Relaxed structures: Fm-3m Cu(110) on Pnma SrV2O6(001)

4 cells of Cu(110) on 1 of SrV2O6(001), with [001] along [010]; the film is strained by +2.1% and −4.3% in the plane and +0.2% along its normal. The learned potential PET-MAD placed the film on the substrate, for up to three pairs of terminations. DFT then relaxed up to 6 Å on each side of the interface, with the rest of the substrate held and the rest of the film rigid, and the same atoms of each slab alone.

The interface (Cu40O36Sr6V12), relaxed in r2SCAN+rVV10:
94
Lattice="3.6458 0 0 0 9.6631 0 0 0 44.8" pbc="T T F"
O 0.914 5.756 7.085
O 2.735 7.846 7.484
V 0.914 7.253 7.794
O 0.912 9.375 7.817
O 2.737 1.723 7.852
V 2.74 0.059 8.235
Sr 0.911 3.503 8.275
O 0.914 6.96 9.383
O 2.736 4.526 9.74
O 2.739 9.489 9.868
O 0.914 2.119 10.286
V 2.733 4.864 11.357
Sr 0.913 8.419 11.391
O 2.736 6.506 11.593
O 0.912 4.525 11.823
V 0.91 2.475 11.855
O 2.735 2.96 12.141
O 0.911 0.998 12.663
O 2.734 8.665 13.221
O 0.911 6.711 13.767
O 2.734 5.145 14.058
V 2.734 7.193 14.056
O 0.911 3.147 14.27
Sr 2.734 1.269 14.46
V 0.911 4.801 14.524
O 2.734 7.565 15.632
O 0.911 0.264 16.003
O 0.911 5.096 16.148
O 2.734 2.733 16.52
V 0.911 9.632 17.628
Sr 2.734 6.101 17.692
O 0.911 7.979 17.882
O 2.734 0.314 18.094
V 2.734 2.361 18.096
O 0.911 1.88 18.385
O 2.734 3.834 18.931
O 0.911 5.83 19.489
O 2.736 7.77 20.073
V 0.913 7.284 20.35
O 0.914 9.32 20.39
O 2.736 1.648 20.571
Sr 0.907 3.569 20.679
V 2.739 0.011 20.862
O 0.914 6.904 21.923
O 2.72 4.661 22.147
O 2.742 9.352 22.497
O 0.925 2.075 22.678
V 2.69 4.854 23.784
Sr 0.934 8.309 23.955
V 0.906 2.451 24.234
O 0.884 4.454 24.164
O 2.748 6.476 24.431
O 2.715 2.995 24.627
O 0.738 0.96 25.077
Cu 2.923 6.019 26.421
Cu 3.052 1.037 26.571
Cu 2.931 3.515 26.6
Cu 2.96 8.352 26.815
Cu 1.113 4.746 27.709
Cu 1.162 2.315 27.819
Cu 1.127 7.137 27.789
Cu 1.179 9.556 27.875
Cu 2.971 3.535 29.026
Cu 2.954 5.94 28.966
Cu 2.979 1.112 29.061
Cu 2.979 8.353 29.185
Cu 1.148 2.323 30.33
Cu 1.144 4.736 30.291
Cu 1.148 7.136 30.329
Cu 1.148 9.573 30.37
Cu 2.97 5.937 31.549
Cu 2.969 1.119 31.59
Cu 2.968 3.53 31.564
Cu 2.967 8.355 31.626
Cu 1.147 2.32 32.855
Cu 1.147 4.736 32.855
Cu 1.147 7.152 32.855
Cu 1.147 9.567 32.855
Cu 2.97 1.112 34.096
Cu 2.97 3.528 34.096
Cu 2.97 5.944 34.096
Cu 2.97 8.36 34.096
Cu 1.146 2.321 35.331
Cu 1.146 4.737 35.331
Cu 1.146 7.153 35.331
Cu 1.146 9.568 35.331
Cu 2.968 1.109 36.632
Cu 2.968 3.525 36.632
Cu 2.968 5.941 36.632
Cu 2.968 8.357 36.632
Cu 1.144 2.316 37.766
Cu 1.144 4.731 37.766
Cu 1.144 7.147 37.766
Cu 1.144 9.563 37.766

The strained slab of Fm-3m Cu(110) alone (Cu40), relaxed in r2SCAN+rVV10:
40
Lattice="3.6458 0 0 0 9.6631 0 0 0 25.6" pbc="T T F"
Cu 2.966 1.114 7.193
Cu 2.966 3.53 7.193
Cu 2.966 5.946 7.193
Cu 2.966 8.361 7.193
Cu 1.143 2.322 8.325
Cu 1.143 4.738 8.325
Cu 1.143 7.154 8.325
Cu 1.143 9.57 8.325
Cu 2.966 1.115 9.645
Cu 2.966 3.531 9.645
Cu 2.966 5.947 9.645
Cu 2.966 8.362 9.645
Cu 1.143 2.323 10.884
Cu 1.143 4.739 10.884
Cu 1.143 7.155 10.884
Cu 1.143 9.571 10.884
Cu 2.966 1.115 12.158
Cu 2.966 3.531 12.158
Cu 2.966 5.947 12.158
Cu 2.966 8.363 12.158
Cu 1.144 2.323 13.424
Cu 1.144 4.739 13.424
Cu 1.144 7.155 13.424
Cu 1.144 9.571 13.424
Cu 2.967 1.116 14.665
Cu 2.967 3.531 14.665
Cu 2.967 5.947 14.665
Cu 2.967 8.363 14.665
Cu 1.143 2.324 15.899
Cu 1.143 4.74 15.899
Cu 1.143 7.156 15.899
Cu 1.143 9.572 15.899
Cu 2.965 1.113 17.2
Cu 2.965 3.529 17.2
Cu 2.965 5.944 17.2
Cu 2.965 8.36 17.2
Cu 1.141 2.319 18.334
Cu 1.141 4.735 18.334
Cu 1.141 7.15 18.334
Cu 1.141 9.566 18.334
